Relaxed surfaces of Fe4Co3Ni (P2/m)

Miller indices refer to the conventional cell with roughly a = 4.0 Å, b = 2.8 Å, c = 16.1 Å, beta = 92.5°. A slab's termination, or an adsorbate's site, needn't be the most stable one. Unless it was free, the lattice is the bulk crystal's, which may come from another functional.

A (001) slab (6 Co, 8 Fe and 2 Ni atoms, net moment 37 μB), relaxed in r2SCAN:
16
Lattice="2.811 0 0 0 4.0434 0 0 0 28.3585" pbc="T T F"
Fe 0 3.028 7.079
Ni 1.405 1.006 7.266
Co 1.405 3.025 9.117
Fe 0 1.004 9.179
Co 1.405 1.008 11.166
Fe 0 3.029 11.158
Fe 0 1.01 13.178
Co 1.405 3.031 13.17
Co 1.405 1.012 15.189
Fe 0 3.034 15.18
Fe 0 1.014 17.2
Co 1.405 3.036 17.192
Co 1.405 1.018 19.241
Fe 0 3.04 19.179
Ni 1.405 3.037 21.092
Fe 0 1.015 21.28

A (100) slab (18 Co, 24 Fe and 6 Ni atoms, net moment 108.6 μB), relaxed in r2SCAN:
48
Lattice="2.811 0 0 0 16.1073 0 0 0 24.7095" pbc="T T F"
Fe 0 7.072 7.044
Fe 0 3.003 7.213
Co 1.405 5.045 7.238
Co 1.405 0.99 7.382
Fe 0 15.083 7.367
Ni 1.405 9.055 7.533
Fe 0 11.065 7.473
Co 1.405 13.067 7.534
Ni 1.405 7.004 9.046
Fe 0 5.042 9.148
Co 1.405 3.061 9.235
Fe 0 1.05 9.291
Fe 0 13.125 9.434
Co 1.405 15.148 9.384
Fe 0 9.045 9.491
Co 1.405 11.097 9.511
Fe 0 7.242 11.103
Fe 0 3.157 11.241
Co 1.405 5.18 11.169
Co 1.405 1.141 11.32
Fe 0 15.235 11.385
Fe 0 11.226 11.526
Co 1.405 13.22 11.464
Ni 1.405 9.26 11.594
Ni 1.405 7.192 13.115
Co 1.405 3.233 13.246
Fe 0 5.227 13.184
Fe 0 1.217 13.324
Co 1.405 15.312 13.389
Co 1.405 11.273 13.541
Fe 0 13.295 13.468
Fe 0 9.21 13.606
Co 1.405 5.356 15.198
Fe 0 7.407 15.219
Co 1.405 1.305 15.325
Fe 0 3.327 15.275
Fe 0 15.402 15.419
Co 1.405 13.392 15.474
Fe 0 11.41 15.562
Ni 1.405 9.449 15.663
Co 1.405 3.385 17.176
Fe 0 5.388 17.237
Ni 1.405 7.398 17.177
Fe 0 1.37 17.343
Co 1.405 15.462 17.327
Co 1.405 11.407 17.471
Fe 0 13.449 17.496
Fe 0 9.381 17.666

A (11-4) slab (36 Co, 48 Fe and 12 Ni atoms, net moment 216.8 μB), relaxed in r2SCAN:
96
Lattice="4.9245 0 0 -2.0581 18.3607 0 0 0 24.5915" pbc="T T F"
Fe -0.904 10.792 7.012
Fe 0.652 13.105 7.105
Fe 2.489 8.485 7.171
Fe 2.205 15.354 7.237
Fe 2.589 1.624 7.276
Fe 4.228 3.942 7.288
Fe 0.926 6.232 7.281
Ni 1.566 10.768 7.342
Co 3.098 13.04 7.318
Co -0.254 15.36 7.334
Fe -1.108 17.672 7.251
Co 1.355 17.669 7.346
Co 0.128 1.625 7.363
Co 1.765 3.941 7.383
Co 3.386 6.256 7.402
Ni 0.056 8.548 7.417
Ni -0.135 11.867 9.007
Ni 3.369 9.678 9.135
Fe -1.075 14.192 9.22
Co 1.371 14.18 9.224
Fe 0.531 16.501 9.244
Co 1.764 0.454 9.279
Fe 4.225 0.456 9.259
Fe 0.94 2.768 9.275
Co 3.404 2.772 9.294
Co 0.118 5.087 9.307
Fe 2.573 5.085 9.29
Fe -0.722 7.37 9.316
Co 1.747 7.422 9.294
Fe 0.891 9.706 9.35
Fe 2.341 11.938 9.272
Co 2.999 16.507 9.252
Fe -0.815 10.904 11.242
Fe 0.44 12.971 11.196
Fe 2.155 15.386 11.221
Co 0.115 1.6 11.293
Fe 2.576 1.606 11.281
Co 1.753 3.922 11.304
Fe 4.217 3.92 11.298
Fe 0.936 6.246 11.309
Co 3.391 6.243 11.315
Co 0.107 8.567 11.324
Fe 2.593 8.587 11.306
Ni 2.882 13.152 11.261
Co -0.309 15.327 11.264
Fe -1.117 17.645 11.271
Co 1.335 17.654 11.285
Ni 1.689 10.853 11.457
Ni 1.399 14.175 13.135
Co 1.755 0.424 13.277
Fe 4.21 0.421 13.283
Fe 0.929 2.747 13.293
Co 3.393 2.745 13.287
Co 0.107 5.067 13.298
Fe 2.57 5.061 13.31
Fe -0.719 7.383 13.321
Co 1.753 7.374 13.307
Co 3.397 9.701 13.327
Ni 0.206 11.876 13.33
Fe -1.021 14.124 13.35
Fe 0.495 16.441 13.286
Co 2.981 16.461 13.268
Fe 0.934 9.642 13.371
Fe 2.648 12.057 13.396
Fe 2.197 15.322 15.242
Co 0.104 1.58 15.285
Fe 2.573 1.583 15.302
Co 1.742 3.895 15.298
Fe 4.206 3.899 15.316
Fe 0.921 6.212 15.333
Co 3.383 6.213 15.313
Co 0.089 8.522 15.339
Fe 2.557 8.527 15.347
Fe 0.747 13.09 15.319
Co 1.341 17.606 15.298
Fe -1.114 17.658 15.276
Fe -0.761 10.836 15.372
Co 1.717 10.849 15.368
Ni -0.281 15.35 15.456
Ni 3.223 13.161 15.585
Co 1.76 0.412 17.19
Co 3.381 2.727 17.209
Co 0.093 5.043 17.228
Co 1.733 7.359 17.245
Ni 1.522 14.26 17.249
Ni 3.032 16.48 17.174
Fe 4.221 0.435 17.311
Fe 0.918 2.725 17.304
Fe 2.557 5.043 17.315
Fe -0.729 7.356 17.34
Co 3.342 9.668 17.258
Co -0.01 11.988 17.274
Fe 0.883 9.674 17.354
Fe 0.599 16.543 17.421
Fe 2.436 11.923 17.487
Fe -0.933 14.236 17.58

A (114) slab (36 Co, 48 Fe and 12 Ni atoms, net moment 216.5 μB), relaxed in r2SCAN with the first 32 atoms held:
96
Lattice="4.9245 0 0 0.9294 18.7511 0 0 0 24.3423" pbc="T T F"
Fe 1.871 10.557 11.032
Ni 4.304 10.688 11.087
Co 2.618 12.943 11.069
Fe 5.081 12.974 11.088
Co 0.958 15.277 11.121
Fe 3.42 15.267 11.114
Co 1.632 1.163 11.203
Fe 4.094 1.156 11.199
Fe 2.434 3.485 11.247
Co 4.896 3.474 11.241
Fe 1.76 17.596 11.162
Co 4.222 17.588 11.158
Fe 0.773 5.777 11.273
Co 3.236 5.808 11.292
Ni 1.55 8.064 11.275
Fe 3.983 8.194 11.33
Fe 5.191 9.372 13.012
Co 1.013 11.758 13.05
Ni 2.7 9.503 13.067
Fe 3.476 11.79 13.069
Fe 1.815 14.082 13.095
Co 4.278 14.092 13.101
Co 2.618 16.404 13.139
Fe 5.08 16.411 13.143
Fe 0.829 2.3 13.228
Co 3.292 2.289 13.222
Co 0.957 18.729 13.184
Fe 3.419 18.722 13.18
Co 1.632 4.624 13.273
Fe 4.093 4.592 13.254
Ni 4.87 6.879 13.256
Fe 2.378 7.01 13.311
Fe 4.929 12.862 7.073
Fe 3.39 15.312 7.108
Fe 4.079 1.21 7.196
Fe 2.412 3.52 7.234
Co 0.908 15.268 7.215
Fe 1.73 17.616 7.153
Co 4.19 17.635 7.241
Co 1.615 1.198 7.28
Co 4.872 3.532 7.329
Fe 0.744 5.862 7.285
Fe 3.982 8.136 7.281
Fe 2.201 10.572 7.299
Ni 2.475 13.065 7.262
Co 3.212 5.83 7.361
Co 1.503 8.178 7.421
Ni 4.65 10.419 7.455
Fe 3.393 11.724 9.048
Ni 0.92 11.897 9.121
Co 4.205 14.111 9.097
Fe 1.744 14.175 9.128
Fe 5.025 16.447 9.114
Co 2.57 16.456 9.143
Fe 2.451 0.023 9.16
Co 4.912 0.017 9.182
Fe 0.791 2.337 9.2
Co 3.252 2.343 9.227
Fe 4.051 4.669 9.249
Co 1.589 4.654 9.266
Fe 2.387 6.956 9.268
Co 4.848 6.996 9.316
Ni 3.149 9.236 9.3
Fe 0.664 9.375 9.337
Fe 3.585 8.192 15.005
Ni 1.1 8.33 15.042
Co 4.325 10.571 15.026
Fe 1.862 10.61 15.075
Co 2.661 12.912 15.076
Fe 5.123 12.897 15.093
Co 0.997 15.224 15.115
Fe 3.459 15.23 15.143
Co 1.679 1.111 15.199
Fe 4.148 1.119 15.228
Fe 2.505 3.391 15.215
Co 4.969 3.455 15.246
Ni 3.329 5.669 15.221
Fe 1.799 17.544 15.182
Co 4.262 17.55 15.16
Fe 0.857 5.842 15.294
Ni 4.524 7.147 16.887
Co 2.746 9.389 16.922
Fe 2.049 6.994 17.043
Co 1.038 11.737 16.981
Co 4.302 14.034 17.013
Co 3.341 2.298 17.128
Ni 1.774 4.502 17.081
Fe 5.192 9.431 17.061
Fe 3.505 11.704 17.057
Fe 1.838 14.047 17.108
Co 2.634 16.368 17.062
Fe 5.095 16.357 17.147
Co 0.989 18.682 17.102
Fe 0.859 2.255 17.234
Fe 3.449 18.702 17.189
Fe 4.245 4.704 17.27
